Relaxed structures from a DFT study of these cases:
- MoO2Cl2 adsorbed on a full inhibitor layer of trimethoxy(propyl)silane (bound by Si(nPr)(OMe)3 → SiC5H13O2* + CH2O* + ½ H2; 2.0 per nm²) on bare Mo(110)
- the reaction MoO2Cl2 → MoO2Cl2* (between the inhibitors) at a full inhibitor layer of trimethoxy(propyl)silane (bound by Si(nPr)(OMe)3 → SiC5H13O2* + CH2O* + ½ H2; 2.0 per nm²) on bare Mo(110)
- the reaction Mo-[C5H13O2Si]* + MoO2Cl2 → Mo-MoOCl2(O[C5H13O2Si])* at a full inhibitor layer of trimethoxy(propyl)silane (bound by Si(nPr)(OMe)3 → SiC5H13O2* + CH2O* + ½ H2; 2.0 per nm²) on bare Mo(110)
- the reaction MoO2Cl2 → MoO2Cl* + Cl* at a full inhibitor layer of trimethoxy(propyl)silane (bound by Si(nPr)(OMe)3 → SiC5H13O2* + CH2O* + ½ H2; 2.0 per nm²) on bare Mo(110)
- MoO2Cl2 adsorbed on a full inhibitor layer of trimethoxy(propyl)silane (bound by Si(nPr)(OMe)3 → SiC5H13O2* + CH2O* + ½ H2; 2.0 per nm²), less one molecule per cell, on bare Mo(110)
- the reaction MoO2Cl2 → MoO2Cl* + Cl* at a full inhibitor layer of trimethoxy(propyl)silane (bound by Si(nPr)(OMe)3 → SiC5H13O2* + CH2O* + ½ H2; 2.0 per nm²), less one molecule per cell, on bare Mo(110)

They can include metastable forms and reference structures, such as a clean host or a free molecule. Learned potentials proposed many of the starting structures, and made any amorphous part.

A slab (C12Cl2H30Mo89O8Si2), relaxed in r2SCAN+rVV10 with the first 44 atoms held:
143
Lattice="12.9631 0 0 -6.1003 11.8623 0 0 0 27.5" pbc="T T F"
Mo 6.482 0 6
Mo 9.15 0.539 6
Mo 11.819 1.078 6
Mo 1.525 1.618 6
Mo 4.194 2.157 6
Mo 6.863 2.696 6
Mo 9.532 3.235 6
Mo -0.762 3.774 6
Mo 1.906 4.314 6
Mo 4.575 4.853 6
Mo 7.244 5.392 6
Mo -3.05 5.931 6
Mo -0.381 6.47 6
Mo 2.288 7.01 6
Mo 4.957 7.549 6
Mo 7.625 8.088 6
Mo -2.669 8.627 6
Mo 0 9.166 6
Mo 2.669 9.706 6
Mo 5.338 10.245 6
Mo -4.957 10.784 6
Mo -2.288 11.323 6
Mo 0 0 8.223
Mo 2.669 0.539 8.223
Mo 5.338 1.078 8.223
Mo 8.007 1.618 8.223
Mo 10.676 2.157 8.223
Mo 0.381 2.696 8.223
Mo 3.05 3.235 8.223
Mo 5.719 3.774 8.223
Mo 8.388 4.314 8.223
Mo -1.906 4.853 8.223
Mo 0.763 5.392 8.223
Mo 3.431 5.931 8.223
Mo 6.1 6.47 8.223
Mo 8.769 7.01 8.223
Mo -1.525 7.549 8.223
Mo 1.144 8.088 8.223
Mo 3.813 8.627 8.223
Mo 6.482 9.166 8.223
Mo -3.813 9.706 8.223
Mo -1.144 10.245 8.223
Mo 1.525 10.784 8.223
Mo 4.194 11.323 8.223
Mo 6.5 0.004 10.446
Mo 4.189 2.18 10.426
Mo 7.222 5.383 10.433
Mo -0.4 6.482 10.41
Mo 7.672 8.03 10.392
Mo 2.681 9.721 10.431
Mo 5.302 10.28 10.43
Mo -4.943 10.811 10.432
Mo -2.293 11.325 10.434
Mo 9.139 0.562 10.498
Mo 11.82 1.066 10.484
Mo 1.512 1.608 10.466
Mo 6.861 2.707 10.464
Mo 9.536 3.205 10.485
Mo -0.766 3.747 10.476
Mo 1.902 4.319 10.452
Mo 4.585 4.875 10.525
Mo 9.918 5.902 10.452
Mo 2.313 7.006 10.478
Mo 4.959 7.545 10.491
Mo -2.663 8.639 10.45
Mo 0.013 9.183 10.452
Mo 6.619 9.199 12.412
Mo 5.278 1.112 12.501
Mo 0.72 5.421 12.545
Mo 2.664 0.534 12.609
Mo 0.408 2.723 12.637
Mo 3.041 3.223 12.608
Mo 8.396 4.284 12.585
Mo -1.919 4.925 12.636
Mo 8.752 7.053 12.577
Mo -1.524 7.585 12.555
Mo 1.077 8.096 12.578
Mo -3.732 9.751 12.598
Mo 0.09 0.023 12.732
Mo 8.003 1.591 12.737
Mo 10.68 2.133 12.709
Mo 5.785 3.794 12.735
Mo 3.42 5.886 12.716
Mo 3.771 8.604 12.689
Mo -1.165 10.223 12.658
Mo 1.48 10.775 12.658
Mo 4.226 11.269 12.682
Mo 6.099 6.448 12.77
O 4.537 7.169 14.033
C 1.405 4.166 14.311
O 2.813 4.407 14.307
O 4.038 10.032 14.298
C 1.121 9.476 14.448
O 0.211 10.531 14.358
Mo 5.684 8.928 14.463
H 0.891 5.14 14.61
H 0.619 8.482 14.63
Si 5.91 1.739 14.835
Si 9.6 4.052 14.821
O 10.44 2.543 14.894
O -1.908 5.015 14.909
O 7.63 1.498 14.969
O 5.769 3.444 14.962
Cl 7.381 7.117 15
H 1.129 3.463 15.109
H -1.114 6.905 15.057
H 1.901 9.644 15.193
Cl 6.806 10.987 15.247
H 9.305 0.462 15.545
H -2.502 11.753 15.489
H 2.906 2.304 15.615
C -1.828 6.265 15.593
H -2.797 6.771 15.628
H 11.816 1.286 15.753
H 5.294 5.27 15.763
C 8.296 0.646 15.908
C 11.311 2.219 15.987
H 1.672 11.558 15.997
H -0.92 3.019 16.129
C 5.263 4.222 16.057
H 4.234 3.943 16.273
H 7.887 4.91 16.327
C 3.766 0.485 16.398
C 5.222 0.96 16.419
H 1.733 1.238 16.393
C 2.755 1.619 16.453
C 8.72 4.223 16.484
H 5.86 0.091 16.601
H 8.249 3.24 16.607
H -1.452 6.097 16.605
H 8.33 1.134 16.887
H 10.718 2.1 16.897
H 5.894 4.065 16.934
H -2.505 11.666 17.238
H 5.388 1.647 17.261
H 2.855 2.194 17.379
H 10.448 4.157 17.825
C 9.451 4.606 17.778
H 9.605 5.687 17.799
H 8.51 3.111 19.039
C 8.653 4.195 19.011
H 7.663 4.658 19.002
H 9.153 4.491 19.936

A slab (C12Cl2H30Mo89O8Si2), relaxed in r2SCAN+rVV10 with the first 44 atoms held:
143
Lattice="12.9631 0 0 -6.1003 11.8623 0 0 0 27.5" pbc="T T F"
Mo 6.482 0 6
Mo 9.15 0.539 6
Mo 11.819 1.078 6
Mo 1.525 1.618 6
Mo 4.194 2.157 6
Mo 6.863 2.696 6
Mo 9.532 3.235 6
Mo -0.762 3.774 6
Mo 1.906 4.314 6
Mo 4.575 4.853 6
Mo 7.244 5.392 6
Mo -3.05 5.931 6
Mo -0.381 6.47 6
Mo 2.288 7.01 6
Mo 4.957 7.549 6
Mo 7.625 8.088 6
Mo -2.669 8.627 6
Mo 0 9.166 6
Mo 2.669 9.706 6
Mo 5.338 10.245 6
Mo -4.957 10.784 6
Mo -2.288 11.323 6
Mo 0 0 8.223
Mo 2.669 0.539 8.223
Mo 5.338 1.078 8.223
Mo 8.007 1.618 8.223
Mo 10.676 2.157 8.223
Mo 0.381 2.696 8.223
Mo 3.05 3.235 8.223
Mo 5.719 3.774 8.223
Mo 8.388 4.314 8.223
Mo -1.906 4.853 8.223
Mo 0.763 5.392 8.223
Mo 3.431 5.931 8.223
Mo 6.1 6.47 8.223
Mo 8.769 7.01 8.223
Mo -1.525 7.549 8.223
Mo 1.144 8.088 8.223
Mo 3.813 8.627 8.223
Mo 6.482 9.166 8.223
Mo -3.813 9.706 8.223
Mo -1.144 10.245 8.223
Mo 1.525 10.784 8.223
Mo 4.194 11.323 8.223
Mo 4.197 2.169 10.423
Mo 7.209 5.394 10.432
Mo -0.404 6.488 10.411
Mo 7.67 8.08 10.408
Mo -2.655 8.649 10.446
Mo 0.411 11.86 10.444
Mo 9.144 0.55 10.477
Mo 11.816 1.066 10.471
Mo 1.517 1.62 10.453
Mo 6.873 2.708 10.463
Mo 9.539 3.22 10.482
Mo -0.763 3.76 10.468
Mo 1.903 4.325 10.457
Mo 4.561 4.849 10.473
Mo 9.908 5.919 10.452
Mo 2.295 7.014 10.47
Mo 4.952 7.542 10.451
Mo 0.019 9.192 10.472
Mo 2.703 9.711 10.487
Mo 5.326 10.248 10.463
Mo -4.946 10.788 10.478
Mo -2.3 11.312 10.46
Mo 5.302 1.134 12.501
Mo 6.127 6.435 12.55
Mo 8.77 7.019 12.548
Mo -1.542 7.615 12.545
Mo 6.479 9.095 12.539
Mo 0.104 0.029 12.644
Mo 2.724 0.617 12.601
Mo 0.428 2.713 12.63
Mo 3.044 3.216 12.611
Mo 8.43 4.281 12.617
Mo 0.695 5.432 12.565
Mo 1.07 8.087 12.583
Mo 8.007 1.622 12.745
Mo 10.7 2.14 12.668
Mo 5.781 3.807 12.695
Mo -1.889 4.932 12.654
Mo 3.463 5.919 12.661
Mo 3.855 8.536 12.715
Mo -3.814 9.72 12.701
Mo -1.193 10.223 12.669
Mo 1.536 10.813 12.678
Mo 4.226 11.318 12.742
O 7.456 10.317 13.949
C 1.441 4.184 14.314
O 2.844 4.466 14.255
O 0.183 10.566 14.336
C 1.148 9.574 14.457
H 0.912 5.15 14.615
H 0.713 8.541 14.623
Mo 5.536 9.613 14.727
Si 5.878 1.895 14.81
Si 9.67 3.935 14.823
O 4.586 11.171 14.75
O 10.53 2.437 14.883
O 5.785 3.599 14.887
O -1.879 4.956 14.927
O 7.554 1.567 15.004
H 1.219 3.497 15.141
Cl 3.801 7.99 15.191
H -1.043 6.785 15.318
H 1.866 9.776 15.253
H 3.065 1.154 15.378
H -0.648 1.528 15.351
H -2.821 6.775 15.374
C -1.918 6.205 15.624
H 9.104 0.459 15.767
H 4.42 4.831 15.827
H 6.11 5.409 15.812
C 11.525 2.087 15.858
C 5.463 4.537 15.926
C 8.106 0.77 16.063
H 1.383 11.752 16.232
C 4.991 1.249 16.336
C 3.489 1.539 16.319
H 3.316 2.621 16.294
H -1.02 2.99 16.309
Cl 6.885 8.469 16.309
H 5.155 0.166 16.368
H 7.869 3.638 16.417
C 8.804 4.2 16.474
H 8.498 5.255 16.472
H 11.076 1.452 16.622
H -1.883 6.028 16.702
H 5.638 4.077 16.901
H 8.146 1.367 16.978
H 5.449 1.665 17.245
H 1.672 1.131 17.439
C 2.742 0.914 17.49
H -3.24 11.69 17.489
H 9.732 2.799 17.839
C 9.511 3.869 17.792
H 10.481 4.373 17.852
H 3.117 1.293 18.444
H 7.706 3.728 18.982
C 8.661 4.26 18.996
H 8.44 5.33 18.985
H 9.161 4.025 19.938

A slab (C12Cl2H30Mo89O8Si2), relaxed in r2SCAN+rVV10 with the first 44 atoms held:
143
Lattice="12.9631 0 0 -6.1003 11.8623 0 0 0 27.5" pbc="T T F"
Mo 6.482 0 6
Mo 9.15 0.539 6
Mo 11.819 1.078 6
Mo 1.525 1.618 6
Mo 4.194 2.157 6
Mo 6.863 2.696 6
Mo 9.532 3.235 6
Mo -0.762 3.774 6
Mo 1.906 4.314 6
Mo 4.575 4.853 6
Mo 7.244 5.392 6
Mo -3.05 5.931 6
Mo -0.381 6.47 6
Mo 2.288 7.01 6
Mo 4.957 7.549 6
Mo 7.625 8.088 6
Mo -2.669 8.627 6
Mo 0 9.166 6
Mo 2.669 9.706 6
Mo 5.338 10.245 6
Mo -4.957 10.784 6
Mo -2.288 11.323 6
Mo 0 0 8.223
Mo 2.669 0.539 8.223
Mo 5.338 1.078 8.223
Mo 8.007 1.618 8.223
Mo 10.676 2.157 8.223
Mo 0.381 2.696 8.223
Mo 3.05 3.235 8.223
Mo 5.719 3.774 8.223
Mo 8.388 4.314 8.223
Mo -1.906 4.853 8.223
Mo 0.763 5.392 8.223
Mo 3.431 5.931 8.223
Mo 6.1 6.47 8.223
Mo 8.769 7.01 8.223
Mo -1.525 7.549 8.223
Mo 1.144 8.088 8.223
Mo 3.813 8.627 8.223
Mo 6.482 9.166 8.223
Mo -3.813 9.706 8.223
Mo -1.144 10.245 8.223
Mo 1.525 10.784 8.223
Mo 4.194 11.323 8.223
Mo 4.189 2.171 10.406
Mo 7.202 5.392 10.431
Mo 9.906 5.919 10.448
Mo -0.395 6.478 10.4
Mo 7.662 8.079 10.415
Mo -2.65 8.639 10.431
Mo 9.135 0.56 10.467
Mo 11.822 1.075 10.453
Mo 1.515 1.607 10.456
Mo 6.865 2.705 10.457
Mo 9.54 3.218 10.48
Mo -0.761 3.756 10.465
Mo 1.915 4.325 10.462
Mo 4.564 4.837 10.473
Mo 2.315 7.019 10.492
Mo 4.942 7.532 10.475
Mo 0.017 9.185 10.466
Mo 2.704 9.708 10.502
Mo 5.327 10.243 10.483
Mo -4.95 10.771 10.472
Mo -2.304 11.31 10.451
Mo 0.413 11.851 10.454
Mo 5.299 1.121 12.475
Mo 8.755 7.003 12.538
Mo -1.556 7.606 12.525
Mo 2.74 0.622 12.61
Mo 0.411 2.7 12.635
Mo 3.026 3.201 12.607
Mo 8.401 4.29 12.597
Mo -1.894 4.943 12.631
Mo 0.71 5.433 12.553
Mo 6.113 6.437 12.558
Mo 1.059 8.096 12.57
Mo 6.493 9.077 12.588
Mo 4.213 11.413 12.63
Mo 0.072 0.027 12.716
Mo 7.989 1.622 12.727
Mo 10.695 2.165 12.718
Mo 5.765 3.801 12.702
Mo -3.801 9.725 12.671
Mo -1.201 10.229 12.66
Mo 1.429 10.823 12.686
Mo 3.438 5.939 12.761
Mo 3.909 8.616 12.824
O 7.654 10.264 13.964
O 3.828 10.137 14.238
C 1.418 4.109 14.298
O 2.83 4.34 14.279
O 0.179 10.504 14.371
C 1.054 9.418 14.453
H 0.927 5.099 14.586
H 0.513 8.444 14.63
Mo 5.69 10.467 14.568
Si 5.921 1.79 14.787
Si 9.613 4.114 14.809
O 10.424 2.594 14.929
O 5.754 3.488 14.926
O -1.873 5.043 14.872
Cl 3.609 7.228 14.888
O 7.617 1.566 14.991
H 1.145 3.435 15.122
H -2.106 7.086 15.218
H 1.825 9.556 15.213
H 3.291 0.363 15.263
C -1.601 6.205 15.645
H -0.524 6.379 15.631
H 9.241 0.504 15.659
H 11.994 1.506 15.69
H 5.139 5.248 15.785
H 7.283 5.859 15.754
H 3.126 1.982 15.913
C 8.23 0.734 15.987
C 11.338 2.316 16.004
C 3.531 0.988 16.14
C 5.217 4.197 16.052
H 8.789 6.645 16.077
H 1.567 11.67 16.106
H -1.034 3.207 16.23
C 5.055 1.046 16.282
H 4.223 3.824 16.297
H 5.437 0.029 16.412
C 8.797 4.503 16.46
C 8.113 5.876 16.467
H 8.067 3.716 16.677
H -1.936 6.061 16.675
Cl 6.111 10.793 16.847
H 8.261 1.273 16.937
H 10.778 2.005 16.888
H 5.888 4.076 16.904
H 1.756 0.349 17.217
H 5.33 1.608 17.186
H 9.555 4.447 17.254
C 2.836 0.41 17.364
H -2.903 11.262 17.57
C 7.626 6.306 17.844
H 7.112 7.268 17.797
H 3.03 1.02 18.249
H 6.935 5.573 18.268
H 8.462 6.405 18.54
